Relaxed crystal structures

CaMnGe (P63/mmc), relaxed in r2SCAN:
{"group": "P6_3/mmc", "cell": {"a": 4.465, "c": 7.599}, "sites": [["Ca", "2a", 0, 0, 0], ["Mn", "2c", "1/3", "2/3", 0.25], ["Ge", "2d", "1/3", "2/3", 0.75]]}
